Relaxed crystal structures

Mg2VSe4F (P63/mmc), relaxed in r2SCAN+rVV10:
{"group": "P6_3/mmc", "cell": {"a": 4.521, "c": 20.04}, "sites": [["Mg", "4f", "1/3", "2/3", 0.1572], ["V", "2a", 0, 0, 0], ["Se", "4e", 0, 0, 0.1306], ["Se", "4f", "1/3", "2/3", 0.0172], ["F", "2c", "1/3", "2/3", 0.25]]}

Mg2VSe4F (Pnnm), relaxed in r2SCAN+rVV10:
{"group": "Pnnm", "cell": {"a": 10.32, "b": 10.79, "c": 7.168}, "sites": [["Mg", "4e", 0, 0, 0.2231], ["Mg", "4g", 0.3702, 0.227, 0.5], ["V", "4g", 0.2558, 0.231, 0], ["F", "4g", 0.431, 0.3995, 0.5], ["Se", "4g", 0.45, 0.3314, 0], ["Se", "4g", 0.095, 0.3702, 0], ["Se", "8h", 0.2423, 0.1015, 0.2498]]}

Mg2VSe4F (C2/m), relaxed in r2SCAN+rVV10:
{"group": "C2/m", "cell": {"a": 6.796, "b": 3.93, "c": 24.122, "beta": 90.57}, "sites": [["Mg", "4i", 0.377, 0, 0.0566], ["F", "4i", 0.663, 0, 0.0235], ["Se", "4i", 0.0367, 0, 0.1111], ["Se", "4i", 0.9821, 0, 0.2068], ["Mg", "4i", 0.6484, 0, 0.2602], ["Se", "4i", 0.3259, 0, 0.327], ["V", "4i", 0.9957, 0, 0.3947], ["Se", "4i", 0.664, 0, 0.4373]]}

MgSe2 (R-3m), relaxed in r2SCAN+rVV10:
{"group": "R-3m", "cell": {"a": 4.152, "c": 14.763}, "sites": [["Mg", "3a", 0, 0, 0], ["Se", "6c", 0, 0, 0.4196]]}

Mg2VSe4F (Pm), relaxed in r2SCAN+rVV10:
{"group": "Pm", "cell": {"a": 6.374, "b": 3.819, "c": 53.608, "beta": 93.94}, "sites": [["Mg", "1a", 0.93, 0, 0.0185], ["Mg", "1a", 0.4304, 0, 0.0189], ["Mg", "1b", 0.1558, 0.5, 0.9769], ["Mg", "1b", 0.6557, 0.5, 0.9771], ["F", "1b", 0.9227, 0.5, 0.0068], ["F", "1b", 0.4237, 0.5, 0.0068], ["F", "1a", 0.1624, 0, 0.989], ["F", "1a", 0.6631, 0, 0.989], ["F", "1a", 0.1899, 0, 0.0371], ["F", "1a", 0.6919, 0, 0.0372], ["F", "1b", 0.8949, 0.5, 0.9587], ["F", "1b", 0.3953, 0.5, 0.9587], ["Se", "1a", -0.0153, 0, 0.0908], ["Se", "1b", 0.4717, 0.5, 0.0834], ["V", "1a", 0.3671, 0, 0.1115], ["V", "1b", 0.7976, 0.5, 0.1098], ["Se", "1a", 0.683, 0, 0.1398], ["Se", "1b", 0.1752, 0.5, 0.1371], ["Mg", "1a", 0.0508, 0, 0.1684], ["Se", "1a", 0.4266, 0, 0.1973], ["Se", "1b", 0.933, 0.5, 0.2008], ["V", "1a", 0.7484, 0, 0.2258], ["V", "1b", 0.3136, 0.5, 0.226], ["Se", "1a", 0.1291, 0, 0.2484], ["Se", "1b", 0.6335, 0.5, 0.256], ["Mg", "1a", 0.4236, 0, 0.2842], ["Se", "1a", 0.6574, 0, 0.3266], ["Se", "1b", 0.2203, 0.5, 0.3086], ["V", "1b", 0.4856, 0.5, 0.3498], ["Mg", "1a", 0.0412, 0, 0.3285], ["Se", "1a", 0.2569, 0, 0.3697], ["Mg", "1b", 0.1654, 0.5, 0.4034], ["Se", "1b", 0.7489, 0.5, 0.3855], ["Se", "1b", 0.5582, 0.5, 0.4217], ["Mg", "1a", 0.6879, 0, 0.4536], ["Se", "1a", 0.0621, 0, 0.4353], ["Se", "1a", 0.3081, 0, 0.4706], ["Mg", "1b", 0.2157, 0.5, 0.5032], ["Se", "1b", 0.8186, 0.5, 0.4858], ["Se", "1b", 0.6124, 0.5, 0.5208], ["Mg", "1a", 0.7446, 0, 0.5532], ["Se", "1a", 0.1217, 0, 0.5355], ["Se", "1a", 0.3672, 0, 0.5707], ["Mg", "1b", 0.2733, 0.5, 0.6032], ["Se", "1b", 0.8767, 0.5, 0.5854], ["Se", "1b", 0.6706, 0.5, 0.6204], ["Mg", "1a", 0.8013, 0, 0.6527], ["Se", "1a", 0.1808, 0, 0.6356], ["Se", "1a", 0.4268, 0, 0.6709], ["Mg", "1b", 0.3237, 0.5, 0.7029], ["Se", "1b", 0.9309, 0.5, 0.6845], ["Se", "1b", 0.7398, 0.5, 0.7208], ["Se", "1a", 0.2317, 0, 0.7364], ["V", "1b", 1.0035, 0.5, 0.7565], ["Mg", "1a", 0.4482, 0, 0.7777], ["Se", "1a", 0.832, 0, 0.7797], ["Se", "1b", 0.2692, 0.5, 0.7975], ["Mg", "1a", 0.0616, 0, 0.8225], ["Se", "1a", 0.4037, 0, 0.8553], ["Se", "1b", 0.9184, 0.5, 0.8531], ["V", "1a", 0.7471, 0, 0.8792], ["V", "1b", 0.2881, 0.5, 0.8849], ["Se", "1a", 0.1069, 0, 0.9057], ["Se", "1b", 0.6276, 0.5, 0.9066]]}

Mg2VSe4F (C2/m), relaxed in r2SCAN+rVV10:
{"group": "C2/m", "cell": {"a": 6.517, "b": 3.632, "c": 76.257, "beta": 90.11}, "sites": [["F", "4i", 0.6645, 0, 0.009], ["Mg", "4i", 0.3308, 0, 0.0172], ["F", "4i", -0.0095, 0, 0.0258], ["F", "4i", 0.3218, 0, 0.0432], ["Mg", "4i", 0.9729, 0, 0.0523], ["Se", "4i", 0.6447, 0, 0.0735], ["Mg", "4i", 0.3136, 0, 0.0945], ["Se", "4i", -0.0179, 0, 0.1156], ["Mg", "4i", 0.6504, 0, 0.1367], ["Se", "4i", 0.3187, 0, 0.1578], ["Mg", "4i", -0.013, 0, 0.1789], ["Se", "4i", 0.6551, 0, 0.2], ["Mg", "4i", 0.3237, 0, 0.2211], ["Se", "4i", -0.0048, 0, 0.2424], ["V", "4i", 0.6571, 0, 0.2641], ["Se", "4i", 0.3289, 0, 0.2809], ["Se", "4i", 0.8135, 0, 0.3172], ["Se", "4i", 0.3182, 0, 0.3383], ["Se", "4i", 0.8139, 0, 0.3713], ["V", "4i", 0.4864, 0, 0.39], ["Se", "4i", 0.1498, 0, 0.408], ["Se", "4i", 0.8268, 0, 0.445], ["V", "4i", 0.4937, 0, 0.4633], ["Se", "4i", 0.1599, 0, 0.4817]]}

Mg2VSe4F (C2/m), relaxed in r2SCAN+rVV10:
{"group": "C2/m", "cell": {"a": 6.709, "b": 3.639, "c": 25.072, "beta": 93.81}, "sites": [["F", "4i", 0.6729, 0, 0.0249], ["Mg", "4i", 0.3017, 0, 0.0542], ["Se", "4i", -0.0015, 0, 0.1177], ["Mg", "4i", 0.6826, 0, 0.1812], ["Se", "4i", 0.3714, 0, 0.2454], ["V", "4i", 0.0485, 0, 0.3106], ["Se", "4i", 0.7355, 0, 0.3611], ["Se", "4i", 0.2399, 0, 0.468]]}

Mg2VSe4F (Pm), relaxed in r2SCAN+rVV10:
{"group": "Pm", "cell": {"a": 6.473, "b": 3.845, "c": 49.703, "beta": 89.97}, "sites": [["Mg", "1a", 0, 0, 0], ["Mg", "1b", 0.3989, 0.5, -0.0081], ["F", "1a", 0.7337, 0, 0.0163], ["F", "1b", 0.0775, 0.5, 0.0033], ["F", "1a", 0.1136, 0, 0.0368], ["F", "1b", 0.4378, 0.5, 0.0321], ["Mg", "1a", 0.6139, 0, 0.0503], ["Mg", "1b", 0.1658, 0.5, 0.0508], ["F", "1a", 0.3251, 0, 0.9891], ["F", "1b", 0.6752, 0.5, 0.9787], ["F", "1a", -0.0261, 0, 0.9594], ["F", "1b", 0.2768, 0.5, 0.9545], ["Mg", "1a", 0.2423, 0, 0.9381], ["Mg", "1b", 0.7925, 0.5, 0.9449], ["Se", "1a", 0.3395, 0, 0.0874], ["Se", "1b", 0.8186, 0.5, 0.0786], ["V", "1a", -0.0221, 0, 0.1113], ["V", "1b", 0.516, 0.5, 0.1172], ["Se", "1a", 0.662, 0, 0.1434], ["Se", "1b", 0.1498, 0.5, 0.1401], ["V", "1a", -0.0062, 0, 0.17], ["Se", "1a", 0.3359, 0, 0.1963], ["Se", "1b", 0.8463, 0.5, 0.2011], ["V", "1a", 0.0365, 0, 0.2295], ["V", "1b", 0.4784, 0.5, 0.2242], ["Se", "1a", 0.669, 0, 0.2529], ["Se", "1b", 0.1793, 0.5, 0.2576], ["V", "1b", 0.5231, 0.5, 0.284], ["Se", "1a", 0.3643, 0, 0.3133], ["Se", "1b", 0.8533, 0.5, 0.3107], ["V", "1a", -0.0006, 0, 0.3372], ["V", "1b", 0.5284, 0.5, 0.3434], ["Se", "1b", 0.1774, 0.5, 0.3674], ["Mg", "1a", 0.1628, 0, 0.4048], ["Se", "1a", 0.6861, 0, 0.3682], ["Se", "1a", 0.7812, 0, 0.418], ["Mg", "1b", 0.6948, 0.5, 0.4532], ["Se", "1b", 0.3031, 0.5, 0.4367], ["Se", "1b", 0.0752, 0.5, 0.4739], ["Mg", "1a", 0.1925, 0, 0.5077], ["Se", "1a", 0.5797, 0, 0.4883], ["Se", "1a", 0.8032, 0, 0.5261], ["Mg", "1b", 0.6923, 0.5, 0.5607], ["Se", "1b", 0.305, 0.5, 0.5423], ["Se", "1b", 0.0787, 0.5, 0.5798], ["Mg", "1a", 0.1919, 0, 0.6141], ["Se", "1a", 0.5795, 0, 0.5954], ["Se", "1a", 0.8045, 0, 0.633], ["Mg", "1b", 0.6919, 0.5, 0.6675], ["Se", "1b", 0.3045, 0.5, 0.6488], ["Se", "1b", 0.0789, 0.5, 0.6864], ["Mg", "1a", 0.1916, 0, 0.7208], ["Se", "1a", 0.5791, 0, 0.7021], ["Se", "1a", 0.8043, 0, 0.7398], ["Mg", "1b", 0.6915, 0.5, 0.7742], ["Se", "1b", 0.3041, 0.5, 0.7555], ["Se", "1b", 0.0788, 0.5, 0.7931], ["Mg", "1a", 0.1912, 0, 0.8276], ["Se", "1a", 0.5785, 0, 0.8088], ["Se", "1a", 0.805, 0, 0.8463], ["Mg", "1b", 0.6888, 0.5, 0.8802], ["Se", "1b", 0.3049, 0.5, 0.8621], ["Se", "1b", 0.0791, 0.5, 0.8998], ["Se", "1a", 0.609, 0, 0.9182]]}

Mg2VSe4F (Pm), relaxed in r2SCAN+rVV10:
{"group": "Pm", "cell": {"a": 6.477, "b": 3.832, "c": 50.515, "beta": 92.77}, "sites": [["Mg", "1a", 0.412, 0, 0.981], ["Mg", "1b", 0.8141, 0.5, 0.9734], ["F", "1a", 0.152, 0, 0.9969], ["F", "1b", 0.492, 0.5, 0.9839], ["F", "1a", 0.5429, 0, 0.0171], ["F", "1b", 0.8602, 0.5, 0.0124], ["Mg", "1a", 0.0699, 0, 0.032], ["Mg", "1b", 0.5987, 0.5, 0.0306], ["F", "1a", 0.7348, 0, 0.9692], ["F", "1b", 0.0825, 0.5, 0.9596], ["F", "1a", 0.373, 0, 0.9408], ["F", "1b", 0.6762, 0.5, 0.9362], ["Mg", "1a", 0.6417, 0, 0.9216], ["Mg", "1b", 0.1912, 0.5, 0.9266], ["Se", "1a", 0.7944, 0, 0.0672], ["Se", "1b", 0.2704, 0.5, 0.0583], ["V", "1b", 0.9904, 0.5, 0.0903], ["Se", "1a", 0.1545, 0, 0.1225], ["Se", "1b", 0.6635, 0.5, 0.119], ["V", "1a", 0.5298, 0, 0.1452], ["V", "1b", 0.9747, 0.5, 0.1514], ["Se", "1a", 0.8389, 0, 0.1787], ["Se", "1b", 0.3497, 0.5, 0.1744], ["V", "1a", 0.5095, 0, 0.2044], ["Se", "1a", 0.1849, 0, 0.2315], ["Se", "1b", 0.6715, 0.5, 0.235], ["V", "1a", 0.4949, 0, 0.2635], ["V", "1b", 0.0578, 0.5, 0.2612], ["Se", "1a", 0.8719, 0, 0.2836], ["Se", "1b", 0.374, 0.5, 0.2937], ["V", "1a", 0.1732, 0, 0.3179], ["Se", "1b", 0.9877, 0.5, 0.3436], ["Se", "1a", 0.4107, 0, 0.3612], ["Mg", "1a", 0.7915, 0, 0.3636], ["V", "1b", 0.2421, 0.5, 0.3867], ["Se", "1a", 1.006, 0, 0.407], ["Se", "1b", 0.4976, 0.5, 0.4242], ["Mg", "1b", 0.9125, 0.5, 0.4429], ["Se", "1b", 0.3001, 0.5, 0.4623], ["Mg", "1a", 0.4247, 0, 0.4959], ["Se", "1a", 0.8019, 0, 0.4765], ["Se", "1a", 0.0412, 0, 0.5136], ["Mg", "1b", 0.9433, 0.5, 0.548], ["Se", "1b", 0.5496, 0.5, 0.5298], ["Se", "1b", 0.3367, 0.5, 0.5666], ["Mg", "1a", 0.4633, 0, 0.6008], ["Se", "1a", 0.8433, 0, 0.5821], ["Se", "1a", 0.0827, 0, 0.6191], ["Mg", "1b", 0.983, 0.5, 0.6533], ["Se", "1b", 0.589, 0.5, 0.6347], ["Se", "1b", 0.3771, 0.5, 0.6717], ["Mg", "1a", 0.5029, 0, 0.706], ["Se", "1a", 0.8829, 0, 0.6873], ["Se", "1a", 0.1225, 0, 0.7243], ["Mg", "1b", 0.0226, 0.5, 0.7585], ["Se", "1b", 0.6286, 0.5, 0.7399], ["Se", "1b", 0.417, 0.5, 0.7769], ["Mg", "1a", 0.5427, 0, 0.8112], ["Se", "1a", 0.9223, 0, 0.7925], ["Se", "1a", 0.1631, 0, 0.8294], ["Mg", "1b", 0.0601, 0.5, 0.8631], ["Se", "1b", 0.6699, 0.5, 0.8451], ["Se", "1b", 0.4573, 0.5, 0.8819], ["Se", "1a", 0.9944, 0, 0.9002]]}

Mg2VSe4F (P21/m), relaxed in r2SCAN+rVV10:
{"group": "P2_1/m", "cell": {"a": 11.916, "b": 3.776, "c": 8.651, "beta": 126.76}, "sites": [["V", "2e", 0.8474, 0.25, 0.9508], ["Mg", "2e", 0.5068, 0.75, 0.8257], ["Se", "2e", 0.0088, 0.75, 0.1753], ["Se", "2e", 0.6777, 0.25, 0.0669], ["Se", "2e", 0.6647, 0.75, 0.4289], ["Se", "2e", 0.3151, 0.25, 0.2807], ["Mg", "2e", 0.8753, 0.25, 0.45], ["F", "2e", 0.9224, 0.75, 0.4533]]}

Mg2VSe4F (P21/m), relaxed in r2SCAN+rVV10:
{"group": "P2_1/m", "cell": {"a": 12.76, "b": 3.821, "c": 8.666, "beta": 129.57}, "sites": [["Mg", "2e", 0.8697, 0.25, 0.9566], ["V", "2e", 0.5035, 0.75, 0.8078], ["Se", "2e", 0.0186, 0.75, 0.2032], ["Se", "2e", 0.6433, 0.25, 0.0746], ["Se", "2e", 0.6342, 0.75, 0.431], ["Se", "2e", 0.3241, 0.25, 0.2542], ["Mg", "2e", 0.8855, 0.25, 0.4384], ["F", "2e", 0.9143, 0.75, 0.4405]]}

Mg2VSe4F (P-1), relaxed in r2SCAN+rVV10:
{"group": "P-1", "cell": {"a": 3.81, "b": 9.184, "c": 9.395, "alpha": 90.39, "beta": 100.85, "gamma": 99.79}, "sites": [["Mg", "2i", 0.333, 0.108, 0.5882], ["Mg", "2i", 0.3973, 0.6624, 0.8383], ["V", "1a", 0, 0, 0], ["V", "1g", 0, 0.5, 0.5], ["Se", "2i", 0.0073, 0.2797, 0.9654], ["Se", "2i", 0.2411, 0.3812, 0.7582], ["Se", "2i", 0.3719, 0.3269, 0.4101], ["Se", "2i", 0.3801, 0.9473, 0.8187], ["F", "2i", 0.1952, 0.9306, 0.4413]]}

V3Se4 (C2/m), relaxed in r2SCAN+rVV10:
{"group": "I2/m", "cell": {"a": 6.315, "b": 3.576, "c": 11.822, "beta": 91.72}, "sites": [["V", "2a", 0, 0, 0], ["V", "4i", 0.9651, 0, 0.257], ["Se", "4i", 0.6653, 0, 0.1134], ["Se", "4i", 0.3381, 0, 0.3647]]}

Mg2VSe4F (P21), relaxed in r2SCAN+rVV10:
{"group": "P2_1", "cell": {"a": 6.777, "b": 5.96, "c": 33.147, "beta": 92.88}, "sites": [["Mg", "2a", 0.0181, 0, 0.3357], ["Mg", "2a", 0.0265, 0.0141, 0.7367], ["Mg", "2a", 0.0551, 0.1749, 0.4674], ["Mg", "2a", 0.1774, 0.0853, 0.599], ["Mg", "2a", 0.3713, 0.5854, 0.599], ["Mg", "2a", 0.4012, 0.4995, 0.3355], ["Mg", "2a", 0.4101, 0.0136, 0.2634], ["Mg", "2a", 0.4289, 0.6749, 0.4674], ["V", "2a", 0.03, 0.4148, 0.0949], ["V", "2a", 0.227, 0.466, 0.906], ["V", "2a", 0.2766, 0.9342, 0.0964], ["V", "2a", 0.4857, 0.9276, 0.9068], ["Se", "2a", 0.0153, 0.1006, 0.0473], ["Se", "2a", 0.0312, 0.7662, 0.1394], ["Se", "2a", 0.032, 0.4329, 0.3403], ["Se", "2a", 0.0498, 0.1386, 0.2304], ["Se", "2a", 0.058, 0.7408, 0.4609], ["Se", "2a", 0.1705, 0.4131, 0.7331], ["Se", "2a", 0.2187, 0.7743, 0.8581], ["Se", "2a", 0.2355, 0.1077, 0.9485], ["Se", "2a", 0.2595, 0.6025, 0.0488], ["Se", "2a", 0.2874, 0.2659, 0.1425], ["Se", "2a", 0.3169, 0.6401, 0.23], ["Se", "2a", 0.3895, 0.9326, 0.3403], ["Se", "2a", 0.4228, 0.2407, 0.4609], ["Se", "2a", 0.4454, 0.9134, 0.7335], ["Se", "2a", 0.4595, 0.2689, 0.8605], ["Se", "2a", 0.4904, 0.6021, 0.953], ["F", "2a", 0.1426, 0.7671, 0.573], ["F", "2a", 0.1596, 0.4033, 0.6245], ["F", "2a", 0.3933, 0.2669, 0.573], ["F", "2a", 0.4016, 0.9031, 0.6245]]}
